Relaxed point defects in HgCd4S5 (R3m)

Each is one defect in a periodic cell, named by the atoms that it adds and removes. Nearby atoms may have rearranged, and its site needn't be the most stable one. Unless it was free, the lattice is the bulk crystal's, which may come from another functional.

As in place of one S atom (AsCd28Hg7S34, charge +1), loosely relaxed in r2SCAN:
70
Lattice="-8.3297 -7.2137 0 2.0824 -10.8206 0 0 -2.4046 16.9828" pbc="T T T"
Hg -2.304 -3.644 0.048
Hg -4.105 -7.408 0.059
Hg -2.64 -11.094 0.284
Hg -6.612 -10.366 0.294
Hg -0.098 -6.454 0.521
S -6.239 -18.018 2.437
S -4.14 -14.426 2.502
S -2.079 -10.804 2.647
S -4.199 -7.224 2.587
S -2.075 -3.589 2.571
S -6.235 -10.832 2.667
S -0.052 -7.181 2.855
Cd -6.194 -15.647 3.369
Cd 0.071 -12.002 3.379
Cd -4.17 -4.8 3.393
Cd -4.133 -12.106 3.487
Cd -6.303 -8.361 3.46
Cd -2.183 -8.401 3.519
Cd -0.039 -4.732 3.567
S -6.239 -15.653 5.915
S 0.005 -12.015 5.912
S -4.139 -4.792 5.922
S -4.17 -12.039 5.994
S -6.251 -8.413 5.973
S -2.109 -8.432 6.03
S 0.003 -4.806 6.057
Cd -4.135 -16.808 6.753
Cd -6.243 -13.276 6.805
Cd -2.058 -13.225 6.798
Cd -4.192 -9.639 6.84
Cd 0.009 -9.624 6.78
Cd -2.102 -6.016 6.82
Cd -0.014 -2.387 6.799
S -4.093 -16.812 9.278
S -6.226 -13.252 9.337
S -2.052 -13.213 9.338
S 0.006 -9.626 9.315
S -2.081 -5.994 9.35
S 0.016 -2.453 9.316
S -4.147 -9.634 9.371
Cd -6.189 -18.048 9.957
Cd -4.129 -14.429 10.144
Cd -0.004 -7.218 10.12
Cd -6.231 -10.849 10.156
Cd -2.058 -10.823 10.203
Cd -4.141 -7.226 10.174
Cd -2.07 -3.601 10.196
S -6.095 -18.127 12.467
S -4.167 -14.465 12.701
S -6.2 -10.847 12.703
S -4.078 -7.208 12.715
S -0.002 -7.21 12.67
S 0.025 -14.393 12.755
S -2.041 -10.852 12.764
Cd -6.27 -15.744 13.289
Cd 0.152 -11.958 13.449
Cd -2.062 -15.627 13.495
Cd -4.138 -12.07 13.503
Cd -6.154 -8.432 13.511
Cd 0.043 -4.815 13.475
Cd -2.025 -8.443 13.57
As -6.628 -16.513 15.814
S 0.574 -11.333 15.916
S -6.022 -8.494 16.041
S -0.215 -4.744 16.046
S -2.186 -15.62 16.068
S -4.374 -12.185 16.084
S -2.171 -8.423 16.13
Hg -8.213 -9.502 16.801
Hg -4.349 -16.856 16.88

As in place of one S atom (AsCd28Hg7S34, charge +3), loosely relaxed in r2SCAN:
70
Lattice="-8.3297 -7.2137 0 2.0824 -10.8206 0 0 -2.4046 16.9828" pbc="T T T"
Hg -2.342 -3.629 0.071
Hg -6.477 -10.34 0.224
Hg -4.15 -7.527 0.172
Hg -2.545 -11.276 0.302
Hg -0.766 -6.92 0.625
S -4.147 -14.405 2.406
S -6.204 -18.087 2.536
S -6.226 -10.843 2.618
S -2.047 -10.811 2.638
S -2.069 -3.624 2.559
S -4.133 -7.256 2.654
S 0.067 -7.243 2.809
Cd -4.192 -4.795 3.344
Cd -6.067 -15.722 3.405
Cd -4.137 -12.088 3.449
Cd 0.063 -12.046 3.418
Cd -6.243 -8.425 3.521
Cd -0.01 -4.756 3.506
Cd -2.103 -8.435 3.583
S -6.217 -15.626 5.932
S 0.046 -11.988 5.943
S -4.157 -4.763 5.874
S -4.159 -12.01 5.952
S -6.243 -8.39 6.033
S 0.007 -4.798 6.006
S -2.084 -8.397 6.069
Cd -2.045 -13.193 6.716
Cd -4.108 -16.779 6.772
Cd -6.227 -13.23 6.764
Cd -4.171 -9.627 6.821
Cd 0.023 -9.593 6.777
Cd -2.116 -5.957 6.778
Cd 0.004 -2.41 6.808
S -4.088 -16.758 9.348
S -6.216 -13.182 9.309
S -1.994 -13.154 9.254
S -2.124 -5.919 9.314
S -4.115 -9.595 9.356
S 0.019 -9.54 9.358
S 0.03 -2.4 9.378
Cd -6.197 -17.994 9.646
Cd -4.074 -14.304 10.025
Cd -0.03 -7.086 10.02
Cd -6.18 -10.792 10.144
Cd -2.045 -10.807 10.148
Cd -4.12 -7.215 10.169
Cd -2.086 -3.553 10.196
S -3.988 -14.316 12.599
S -0.031 -7.089 12.598
S -6.218 -10.763 12.696
S -2.036 -10.823 12.711
S -4.065 -7.191 12.714
Cd -6.176 -15.354 12.764
S 0.046 -14.358 12.754
S -6.113 -17.821 13.389
Cd -2.009 -15.628 13.519
Cd -4.158 -11.956 13.524
Cd -1.977 -8.437 13.461
Cd 0.06 -4.722 13.534
Cd -0.058 -12.036 13.628
Cd -5.997 -8.459 13.695
As -6.767 -16.928 15.435
S -2.303 -15.774 16.044
S -2.261 -8.431 16.017
S -4.246 -12.24 16.077
S -0.205 -4.856 16.064
S 0.414 -11.54 16.159
S -6.061 -8.613 16.19
Hg -4.609 -16.953 16.864
Hg -8.208 -9.679 16.961

As in place of one S atom (AsCd28Hg7S34, charge +2, atomic moments summing to 0.6 μB), loosely relaxed in r2SCAN:
70
Lattice="-8.3297 -7.2137 0 2.0824 -10.8206 0 0 -2.4046 16.9828" pbc="T T T"
Hg -4.467 -14.496 0.051
Hg -4.131 -7.332 0.084
Hg -2.293 -3.543 0.079
Hg -6.462 -10.288 0.21
Hg -2.592 -11.181 0.264
Hg -0.527 -6.732 0.537
S -6.211 -18.044 2.494
S -4.088 -14.407 2.555
S -6.206 -10.832 2.604
S -2.042 -10.786 2.617
S -4.144 -7.223 2.594
S -2.039 -3.603 2.574
S 0.059 -7.21 2.796
Cd -6.096 -15.687 3.425
Cd 0.064 -12.017 3.413
Cd -4.117 -4.807 3.43
Cd -4.11 -12.044 3.494
Cd -6.244 -8.396 3.476
Cd -2.117 -8.399 3.529
Cd 0.02 -4.738 3.534
S -6.237 -15.633 5.938
S 0.013 -12.007 5.931
S -4.14 -4.782 5.943
S -4.156 -12.013 5.991
S -6.241 -8.401 5.978
S -2.083 -8.408 6.024
S 0.015 -4.798 6.022
Cd -4.136 -16.801 6.772
Cd -6.228 -13.243 6.805
Cd -2.055 -13.21 6.808
Cd -4.173 -9.612 6.836
Cd 0.016 -9.618 6.797
Cd -2.087 -5.99 6.823
Cd -0.002 -2.385 6.802
S -4.115 -16.803 9.296
S -6.229 -13.233 9.335
S -2.064 -13.215 9.345
S 0.004 -9.617 9.331
S -2.086 -5.983 9.349
S 0.003 -2.437 9.325
S -4.155 -9.618 9.364
Cd -6.199 -18.041 9.983
Cd -4.142 -14.419 10.143
Cd -6.238 -10.832 10.14
Cd -4.151 -7.211 10.148
Cd -0.005 -7.201 10.092
Cd -2.072 -10.82 10.166
Cd -2.08 -3.595 10.196
S -6.128 -18.118 12.523
S -4.19 -14.467 12.717
S -2.077 -10.865 12.734
S -6.227 -10.847 12.695
S -4.115 -7.206 12.697
S -0.02 -7.182 12.654
S -0.005 -14.401 12.767
Cd -6.309 -15.714 13.218
Cd 0.084 -11.969 13.411
Cd -2.047 -8.45 13.431
Cd -2.087 -15.636 13.498
Cd -4.176 -12.068 13.491
Cd -6.163 -8.452 13.495
Cd 0.018 -4.795 13.483
As -6.682 -16.607 15.808
S 0.624 -11.385 15.925
S -6.052 -8.48 16.037
S -2.201 -8.342 16.013
S -2.264 -15.712 16.065
S -4.25 -12.12 16.078
S -0.181 -4.767 16.055
Hg -8.143 -9.577 16.926
